Relaxed structures: Fdd2 Au2O3(010) on P3221 SiO2(10-10)

4 cells of Au2O3(010) on 3 of SiO2(10-10), with [101] along [0001]; the film is strained by +1.4% and −4.3% in the plane and +1.2% along its normal. The learned potential PET-MAD placed the film on the substrate, for up to three pairs of terminations. DFT then relaxed up to 6 Å on each side of the interface, with the rest of the substrate held and the rest of the film rigid, and the same atoms of each slab alone.

The interface (56 Au, 174 O and 45 Si atoms), relaxed in r2SCAN+rVV10:
275
Lattice="0 5.3827 0 -14.622 0 0 0 0 57.6" pbc="T T F"
O -10.149 4.505 7.07
O -5.275 4.505 7.07
O -0.401 4.505 7.07
Si -9.779 3.753 8.321
Si -4.905 3.753 8.321
Si -0.031 3.753 8.321
O -10.487 2.419 8.863
O -5.613 2.419 8.863
O -0.739 2.419 8.863
O -13.547 4.196 9.417
O -8.673 4.196 9.417
O -3.799 4.196 9.417
O -12.494 1.178 10.007
O -7.62 1.178 10.007
O -2.746 1.178 10.007
Si -11.027 1.794 10.252
Si -6.153 1.794 10.252
Si -1.279 1.794 10.252
Si -13.462 5.38 10.528
Si -8.588 5.38 10.528
Si -3.714 5.38 10.528
O -10.067 0.599 10.759
O -5.193 0.599 10.759
O -0.319 0.599 10.759
O -11.06 2.972 11.355
O -6.186 2.972 11.355
O -1.312 2.972 11.355
O -12.926 4.76 11.912
O -8.052 4.76 11.912
O -3.178 4.76 11.912
Si -12.003 3.579 12.515
Si -7.129 3.579 12.515
Si -2.255 3.579 12.515
O -12.946 2.396 13.079
O -8.072 2.396 13.079
O -3.198 2.396 13.079
O -11.078 4.193 13.68
O -6.204 4.193 13.68
O -1.33 4.193 13.68
O -10.093 1.19 14.248
O -5.219 1.19 14.248
O -0.345 1.19 14.248
Si -13.49 1.794 14.474
Si -8.616 1.794 14.474
Si -3.742 1.794 14.474
Si -11.053 0 14.774
Si -6.179 0 14.774
Si -1.305 0 14.774
O -12.53 0.604 15
O -7.656 0.604 15
O -2.782 0.604 15
O -13.515 2.984 15.568
O -8.641 2.984 15.568
O -3.767 2.984 15.568
O -10.51 4.779 16.166
O -5.636 4.779 16.166
O -0.762 4.779 16.166
Si -14.449 3.588 16.735
Si -9.575 3.588 16.735
Si -4.701 3.588 16.735
O -10.51 2.398 17.303
O -5.636 2.398 17.303
O -0.762 2.398 17.303
O -13.515 4.193 17.901
O -8.641 4.193 17.901
O -3.767 4.193 17.901
O -12.53 1.19 18.469
O -7.656 1.19 18.469
O -2.782 1.19 18.469
Si -11.053 1.794 18.695
Si -6.179 1.794 18.695
Si -1.305 1.794 18.695
Si -13.49 0 18.995
Si -8.616 0 18.995
Si -3.742 0 18.995
O -10.093 0.604 19.221
O -5.219 0.604 19.221
O -0.345 0.604 19.221
O -11.078 2.984 19.789
O -6.204 2.984 19.789
O -1.33 2.984 19.789
O -12.947 4.779 20.387
O -8.073 4.779 20.387
O -3.199 4.779 20.387
Si -12.012 3.588 20.956
Si -7.138 3.588 20.956
Si -2.264 3.588 20.956
O -12.947 2.398 21.524
O -8.073 2.398 21.524
O -3.199 2.398 21.524
O -11.078 4.193 22.122
O -6.204 4.193 22.122
O -1.33 4.193 22.122
O -10.093 1.19 22.69
O -5.219 1.19 22.69
O -0.345 1.19 22.69
Si -13.49 1.794 22.916
Si -8.616 1.794 22.916
Si -3.742 1.794 22.916
Si -1.318 0.022 23.179
Si -11.033 5.371 23.234
Si -6.177 5.382 23.22
O -12.518 0.601 23.438
O -7.66 0.591 23.417
O -2.8 0.58 23.384
O -13.466 2.992 24.01
O -8.63 2.945 24.051
O -3.881 2.866 24.156
O -0.705 4.807 24.519
O -10.43 4.739 24.599
O -5.645 4.761 24.607
Si -14.609 3.486 25.034
Si -9.644 3.456 25.201
O -0.983 2.248 25.256
Si -4.892 3.497 25.28
O -10.663 2.239 25.553
O -5.974 2.424 25.845
O -2.332 0.466 26.314
O -12.198 0.156 26.484
O -8.799 3.847 26.535
O -14.14 3.858 26.514
O -4.135 4.07 26.612
Si -1.291 1.628 26.718
Si -11.239 1.431 26.842
O -7.267 0.576 27.018
Si -3.498 0.004 27.285
Si -13.537 5.124 27.268
O -14.61 0.936 27.397
Si -6.135 1.766 27.371
O -4.599 1.153 27.472
O -12.292 2.441 27.53
Si -7.889 4.579 27.632
O -10.013 0.741 27.655
O -2.064 2.68 27.663
O -6.613 3.542 28
O -13.338 4.566 28.826
O -2.726 5.226 28.799
O -9.992 3.032 28.943
O -6.38 1.284 29.089
Au -9.17 1.335 29.303
Au -1.545 3.59 29.307
O -8.367 4.866 29.286
Au -12.479 2.799 29.422
Au -5.511 4.828 29.464
O -0.95 1.881 30.017
O -4.657 3.177 30.047
O -11.946 1.04 30.067
Au -13.641 0.167 30.543
Au -2.717 1.133 30.463
Au -9.987 4.131 30.518
Au -6.366 2.461 30.665
O -4.55 0.379 30.958
O -0.828 4.525 30.953
O -8.261 1.866 31.059
O -11.831 3.459 31.231
O -2.667 2.448 32.055
O -13.653 1.28 32.202
O -6.354 3.851 32.153
O -10.001 5.328 32.173
Au -8.183 0.629 32.643
Au -0.846 3.291 32.575
Au -4.508 4.604 32.612
Au -11.794 2.033 32.673
O -2.822 0.032 33.179
O -6.471 1.393 33.23
O -10.087 2.789 33.232
O -13.81 4.113 33.189
Au -14.499 0.444 33.812
Au -3.518 1.761 33.769
Au -7.177 3.123 33.82
Au -10.815 4.502 33.822
O -11.715 0.859 34.294
O -0.748 2.205 34.294
O -4.404 3.551 34.294
O -8.059 4.896 34.294
O -4.4 0.861 35.379
O -8.055 2.206 35.379
O -11.711 3.552 35.379
O -0.744 4.898 35.379
Au -7.168 0.437 35.869
Au -10.824 1.783 35.869
Au -14.479 3.128 35.869
Au -3.513 4.474 35.869
O -10.105 0.063 36.467
O -13.76 1.408 36.467
O -2.794 2.754 36.467
O -6.449 4.1 36.467
Au -0.833 0.619 37.058
Au -4.488 1.965 37.058
Au -8.143 3.311 37.058
Au -11.799 4.657 37.058
O -6.338 1.216 37.531
O -9.994 2.561 37.531
O -13.649 3.907 37.531
O -2.683 5.252 37.531
O -11.822 0.542 38.649
O -0.856 1.887 38.649
O -4.511 3.233 38.649
O -8.167 4.579 38.649
Au -9.972 1.293 39.122
Au -13.627 2.639 39.122
Au -2.661 3.985 39.122
Au -6.316 5.33 39.122
O -4.623 0.739 39.708
O -8.278 2.085 39.708
O -11.934 3.43 39.708
O -0.967 4.776 39.708
Au -1.684 1.111 40.311
Au -5.34 2.457 40.311
Au -8.995 3.803 40.311
Au -12.651 5.148 40.311
O -9.887 0.186 40.802
O -13.543 1.532 40.802
O -2.576 2.878 40.802
O -6.232 4.223 40.802
O -2.572 0.188 41.887
O -6.227 1.533 41.887
O -9.883 2.879 41.887
O -13.538 4.225 41.887
Au -8.996 1.11 42.377
Au -12.651 2.456 42.377
Au -1.685 3.801 42.377
Au -5.34 5.147 42.377
O -11.932 0.735 42.975
O -0.966 2.081 42.975
O -4.621 3.427 42.975
O -8.277 4.772 42.975
Au -2.66 1.292 43.566
Au -6.316 2.638 43.566
Au -9.971 3.984 43.566
Au -13.627 5.33 43.566
O -4.511 0.543 44.039
O -8.166 1.888 44.039
O -11.822 3.234 44.039
O -0.855 4.58 44.039
O -13.65 1.215 45.157
O -2.683 2.56 45.157
O -6.339 3.906 45.157
O -9.994 5.252 45.157
Au -8.155 0.624 45.635
Au -11.81 1.97 45.635
Au -0.844 3.316 45.635
Au -4.499 4.661 45.635
O -2.81 0.073 46.208
O -6.466 1.419 46.208
O -10.121 2.765 46.208
O -13.777 4.111 46.208
Au -14.502 0.445 46.812
Au -3.535 1.791 46.812
Au -7.191 3.136 46.812
Au -10.846 4.482 46.812
O -11.744 0.859 47.306
O -0.778 2.205 47.306
O -4.433 3.551 47.306
O -8.089 4.896 47.306
O -4.507 0.893 48.311
O -8.163 2.239 48.311
O -11.818 3.585 48.311
O -0.852 4.93 48.311
Au -7.34 0.515 48.954
Au -10.995 1.861 48.954
Au -0.029 3.207 48.954
Au -3.684 4.552 48.954
O -10.367 0.155 49.701
O -14.023 1.501 49.701
O -3.056 2.847 49.701
O -6.712 4.192 49.701
Au -1.191 0.753 50.007
Au -4.847 2.099 50.007
Au -8.502 3.445 50.007
Au -12.158 4.79 50.007
O -2.978 0.131 50.503
O -6.633 1.477 50.503
O -10.289 2.822 50.503
O -13.944 4.168 50.503

The strained slab of Fdd2 Au2O3(010) alone (56 Au and 84 O atoms), relaxed in r2SCAN+rVV10:
140
Lattice="0 5.3827 0 -14.622 0 0 0 0 35.84" pbc="T T F"
O -2.916 0.172 7.156
O -6.571 1.518 7.155
O -10.227 2.863 7.155
O -13.882 4.209 7.155
Au -9.296 1.2 7.643
Au -12.951 2.546 7.643
Au -1.985 3.891 7.643
Au -5.64 5.237 7.643
O -12.139 0.811 8.079
O -1.172 2.156 8.08
O -4.827 3.502 8.08
O -8.483 4.848 8.08
Au -2.83 1.32 8.716
Au -6.486 2.666 8.716
Au -10.142 4.011 8.716
Au -13.797 5.357 8.716
O -4.6 0.601 9.32
O -8.255 1.947 9.321
O -11.911 3.293 9.321
O -0.944 4.639 9.321
O -13.674 1.224 10.354
O -2.708 2.57 10.354
O -6.363 3.916 10.354
O -10.019 5.262 10.354
Au -8.19 0.634 10.84
Au -11.845 1.98 10.84
Au -0.879 3.325 10.84
Au -4.534 4.671 10.84
O -2.837 0.067 11.424
O -6.493 1.413 11.424
O -10.148 2.759 11.424
O -13.804 4.104 11.424
Au -14.498 0.449 12.011
Au -3.531 1.795 12.011
Au -7.187 3.14 12.011
Au -10.842 4.486 12.011
O -11.722 0.865 12.502
O -0.756 2.21 12.502
O -4.411 3.556 12.502
O -8.067 4.902 12.502
O -4.407 0.866 13.587
O -8.062 2.212 13.587
O -11.718 3.557 13.587
O -0.752 4.903 13.587
Au -7.176 0.443 14.077
Au -10.831 1.788 14.077
Au -14.486 3.134 14.077
Au -3.52 4.479 14.077
O -10.112 0.068 14.675
O -13.768 1.414 14.675
O -2.801 2.759 14.675
O -6.457 4.105 14.675
Au -0.84 0.625 15.266
Au -4.495 1.971 15.266
Au -8.151 3.316 15.266
Au -11.806 4.662 15.266
O -6.346 1.221 15.739
O -10.001 2.567 15.739
O -13.657 3.912 15.739
O -2.69 5.258 15.739
O -11.83 0.547 16.857
O -0.863 1.893 16.857
O -4.519 3.239 16.857
O -8.174 4.584 16.857
Au -9.979 1.299 17.33
Au -13.635 2.644 17.33
Au -2.668 3.99 17.33
Au -6.324 5.336 17.33
O -4.63 0.744 17.916
O -8.286 2.09 17.916
O -11.941 3.436 17.916
O -0.975 4.782 17.916
Au -1.692 1.117 18.519
Au -5.347 2.462 18.519
Au -9.003 3.808 18.519
Au -12.658 5.154 18.519
O -9.895 0.192 19.01
O -13.55 1.538 19.01
O -2.584 2.883 19.01
O -6.239 4.229 19.01
O -2.579 0.193 20.095
O -6.235 1.539 20.095
O -9.89 2.885 20.095
O -13.546 4.23 20.095
Au -9.003 1.115 20.585
Au -12.659 2.461 20.585
Au -1.692 3.807 20.585
Au -5.348 5.152 20.585
O -11.94 0.741 21.183
O -0.973 2.087 21.183
O -4.629 3.432 21.183
O -8.284 4.778 21.183
Au -2.668 1.298 21.774
Au -6.323 2.643 21.774
Au -9.979 3.989 21.774
Au -13.634 5.335 21.774
O -4.518 0.548 22.247
O -8.174 1.894 22.247
O -11.829 3.239 22.247
O -0.863 4.585 22.247
O -13.657 1.22 23.365
O -2.691 2.566 23.365
O -6.346 3.911 23.365
O -10.002 5.257 23.365
Au -8.162 0.63 23.843
Au -11.818 1.975 23.843
Au -0.851 3.321 23.843
Au -4.507 4.667 23.843
O -2.818 0.079 24.416
O -6.473 1.425 24.416
O -10.129 2.77 24.416
O -13.784 4.116 24.416
Au -14.509 0.45 25.02
Au -3.543 1.796 25.02
Au -7.198 3.142 25.02
Au -10.854 4.487 25.02
O -11.752 0.865 25.514
O -0.785 2.21 25.514
O -4.441 3.556 25.514
O -8.096 4.902 25.514
O -4.515 0.899 26.519
O -8.17 2.244 26.519
O -11.826 3.59 26.519
O -0.859 4.936 26.519
Au -7.347 0.521 27.162
Au -11.003 1.866 27.162
Au -0.036 3.212 27.162
Au -3.692 4.558 27.162
O -10.375 0.161 27.909
O -14.03 1.507 27.909
O -3.063 2.852 27.909
O -6.719 4.198 27.909
Au -1.199 0.758 28.215
Au -4.854 2.104 28.215
Au -8.51 3.45 28.215
Au -12.165 4.796 28.215
O -2.985 0.137 28.711
O -6.641 1.482 28.711
O -10.296 2.828 28.711
O -13.952 4.174 28.711

The interface (56 Au, 174 O and 45 Si atoms), relaxed in r2SCAN+rVV10:
275
Lattice="0 5.3827 0 -14.622 0 0 0 0 57.6" pbc="T T F"
O -13.638 3.945 7.26
O -8.764 3.945 7.26
O -3.89 3.945 7.26
O -11.87 0.761 7.498
O -6.996 0.761 7.498
O -2.122 0.761 7.498
Si -13.154 5.165 8.049
Si -8.28 5.165 8.049
Si -3.406 5.165 8.049
Si -10.784 1.584 8.267
Si -5.91 1.584 8.267
Si -1.036 1.584 8.267
O -14.216 1.032 8.355
O -9.342 1.032 8.355
O -4.468 1.032 8.355
O -11.064 2.802 9.211
O -6.19 2.802 9.211
O -1.316 2.802 9.211
O -12.652 4.863 9.613
O -7.778 4.863 9.613
O -2.904 4.863 9.613
Si -11.986 3.586 10.309
Si -7.112 3.586 10.309
Si -2.238 3.586 10.309
O -12.996 2.469 10.883
O -8.122 2.469 10.883
O -3.248 2.469 10.883
O -11.05 4.16 11.495
O -6.176 4.16 11.495
O -1.302 4.16 11.495
O -10.09 1.18 12.018
O -5.216 1.18 12.018
O -0.342 1.18 12.018
Si -13.493 1.802 12.263
Si -8.619 1.802 12.263
Si -3.745 1.802 12.263
Si -11.053 0 12.564
Si -6.179 0 12.564
Si -1.305 0 12.564
O -12.53 0.604 12.79
O -7.656 0.604 12.79
O -2.782 0.604 12.79
O -13.515 2.984 13.358
O -8.641 2.984 13.358
O -3.767 2.984 13.358
O -10.51 4.779 13.956
O -5.636 4.779 13.956
O -0.762 4.779 13.956
Si -14.449 3.588 14.524
Si -9.575 3.588 14.524
Si -4.701 3.588 14.524
O -10.51 2.398 15.093
O -5.636 2.398 15.093
O -0.762 2.398 15.093
O -13.515 4.193 15.691
O -8.641 4.193 15.691
O -3.767 4.193 15.691
O -12.53 1.19 16.259
O -7.656 1.19 16.259
O -2.782 1.19 16.259
Si -11.053 1.794 16.485
Si -6.179 1.794 16.485
Si -1.305 1.794 16.485
Si -13.49 0 16.785
Si -8.616 0 16.785
Si -3.742 0 16.785
O -10.093 0.604 17.011
O -5.219 0.604 17.011
O -0.345 0.604 17.011
O -11.078 2.984 17.579
O -6.204 2.984 17.579
O -1.33 2.984 17.579
O -12.947 4.779 18.177
O -8.073 4.779 18.177
O -3.199 4.779 18.177
Si -12.012 3.588 18.745
Si -7.138 3.588 18.745
Si -2.264 3.588 18.745
O -12.947 2.398 19.314
O -8.073 2.398 19.314
O -3.199 2.398 19.314
O -11.078 4.193 19.912
O -6.204 4.193 19.912
O -1.33 4.193 19.912
O -10.093 1.19 20.48
O -5.219 1.19 20.48
O -0.345 1.19 20.48
Si -13.49 1.794 20.706
Si -8.616 1.794 20.706
Si -3.742 1.794 20.706
Si -11.053 0 21.006
Si -6.179 0 21.006
Si -1.305 0 21.006
O -12.53 0.604 21.232
O -7.656 0.604 21.232
O -2.782 0.604 21.232
O -13.515 2.984 21.8
O -8.641 2.984 21.8
O -3.767 2.984 21.8
O -10.489 4.771 22.393
O -5.631 4.768 22.393
O -0.765 4.816 22.4
Si -14.437 3.629 22.927
Si -9.536 3.608 23.004
Si -4.63 3.65 23.005
O -0.76 2.417 23.413
O -10.425 2.442 23.68
O -5.505 2.591 23.857
O -13.428 4.248 24.004
O -3.599 4.342 24.019
O -8.612 4.223 24.177
O -7.496 1.144 24.594
O -2.688 1.216 24.725
O -12.331 1.139 24.797
Si -1.203 1.83 24.835
Si -13.415 0.005 25.145
Si -10.907 1.836 25.1
Si -6.105 1.772 25.11
Si -8.445 0.024 25.267
O -0.248 0.649 25.314
Si -3.61 5.377 25.265
O -5.081 0.593 25.547
O -9.868 0.709 25.623
O -1.103 3.112 25.85
O -11.085 3.048 26.191
O -6.432 2.638 26.443
O -13.121 4.621 26.504
O -3.21 4.457 26.564
O -7.68 4.851 26.587
Si -2.241 3.241 26.989
O -2.721 1.681 27.197
Si -12.342 3.407 27.163
Si -7.41 3.472 27.425
O -13.013 1.961 27.48
O -8.812 2.798 27.812
O -1.736 3.392 28.568
O -5.133 1.887 28.652
O -8.909 0.116 28.826
O -12.465 3.993 28.766
Au -6.04 0.235 28.945
O -6.761 3.759 28.985
Au -2.682 1.651 29.194
Au -13.721 2.456 29.252
Au -9.778 3.788 29.277
O -14.372 0.675 29.747
O -3.331 5.262 29.711
O -10.607 2.079 29.836
Au -5.24 2.958 30.241
Au -1.679 4.366 30.319
Au -12.6 5.356 30.303
Au -8.931 1.265 30.368
O -10.767 4.632 30.827
O -7.114 0.674 30.887
O -14.569 3.313 30.859
O -3.493 2.191 31.019
O -12.72 1.261 31.888
O -9.001 2.636 31.935
O -5.374 4.08 31.945
O -1.748 0.037 32
Au -14.558 2.064 32.42
Au -10.845 3.392 32.413
Au -7.2 4.778 32.421
Au -3.594 0.782 32.459
O -8.9 0.16 33.02
O -5.295 1.547 33.018
O -1.603 2.87 33.03
O -12.544 4.186 32.976
Au -11.864 0.533 33.577
Au -8.202 1.889 33.605
Au -4.571 3.259 33.608
Au -0.9 4.588 33.62
O -0.018 0.964 34.092
O -10.984 2.31 34.092
O -7.329 3.655 34.092
O -3.673 5.001 34.092
O -7.333 0.965 35.177
O -3.678 2.311 35.177
O -0.022 3.657 35.177
O -10.989 5.003 35.177
Au -4.565 0.542 35.667
Au -0.909 1.888 35.667
Au -11.876 3.233 35.667
Au -8.22 4.579 35.667
O -1.628 0.167 36.265
O -12.595 1.513 36.265
O -8.939 2.859 36.265
O -5.284 4.204 36.265
Au -10.9 0.724 36.856
Au -7.245 2.07 36.856
Au -3.589 3.416 36.856
Au -14.556 4.761 36.856
O -5.394 1.32 37.329
O -1.739 2.666 37.329
O -12.705 4.012 37.329
O -9.05 5.357 37.329
O -14.532 0.647 38.447
O -10.877 1.992 38.447
O -7.221 3.338 38.447
O -3.566 4.684 38.447
Au -5.416 0.052 38.921
Au -1.761 1.398 38.921
Au -12.727 2.744 38.921
Au -9.072 4.09 38.921
O -7.11 0.844 39.506
O -3.454 2.19 39.506
O -14.421 3.535 39.506
O -10.765 4.881 39.506
Au -10.048 1.216 40.109
Au -6.393 2.562 40.109
Au -2.737 3.907 40.109
Au -13.704 5.253 40.109
O -1.846 0.291 40.6
O -12.812 1.637 40.6
O -9.156 2.983 40.6
O -5.501 4.328 40.6
O -9.161 0.293 41.685
O -5.505 1.638 41.685
O -1.85 2.984 41.685
O -12.816 4.33 41.685
Au -2.737 1.215 42.176
Au -13.703 2.56 42.176
Au -10.048 3.906 42.176
Au -6.392 5.252 42.176
O -14.422 0.84 42.774
O -10.767 2.186 42.774
O -7.111 3.532 42.774
O -3.456 4.877 42.774
Au -12.728 0.051 43.364
Au -9.072 1.397 43.364
Au -5.417 2.743 43.364
Au -1.761 4.089 43.364
O -7.222 0.647 43.837
O -3.566 1.993 43.837
O -14.533 3.339 43.837
O -10.877 4.684 43.837
O -12.705 1.319 44.955
O -9.049 2.665 44.955
O -5.394 4.011 44.955
O -1.738 5.356 44.955
Au -3.578 0.729 45.433
Au -14.544 2.075 45.433
Au -10.889 3.42 45.433
Au -7.233 4.766 45.433
O -8.922 0.178 46.006
O -5.267 1.524 46.006
O -1.611 2.87 46.006
O -12.578 4.215 46.006
Au -11.853 0.55 46.611
Au -8.197 1.895 46.611
Au -4.542 3.241 46.611
Au -0.886 4.587 46.611
O -14.61 0.964 47.104
O -10.955 2.31 47.104
O -7.299 3.656 47.104
O -3.644 5.001 47.104
O -7.225 0.998 48.109
O -3.57 2.344 48.109
O -14.536 3.689 48.109
O -10.881 5.035 48.109
Au -4.393 0.62 48.752
Au -0.737 1.966 48.752
Au -11.704 3.311 48.752
Au -8.048 4.657 48.752
O -1.366 0.26 49.5
O -12.332 1.606 49.5
O -8.677 2.952 49.5
O -5.021 4.297 49.5
Au -10.541 0.858 49.806
Au -6.886 2.204 49.806
Au -3.23 3.549 49.806
Au -14.197 4.895 49.806
O -8.755 0.236 50.302
O -5.099 1.582 50.302
O -1.444 2.927 50.302
O -12.41 4.273 50.302
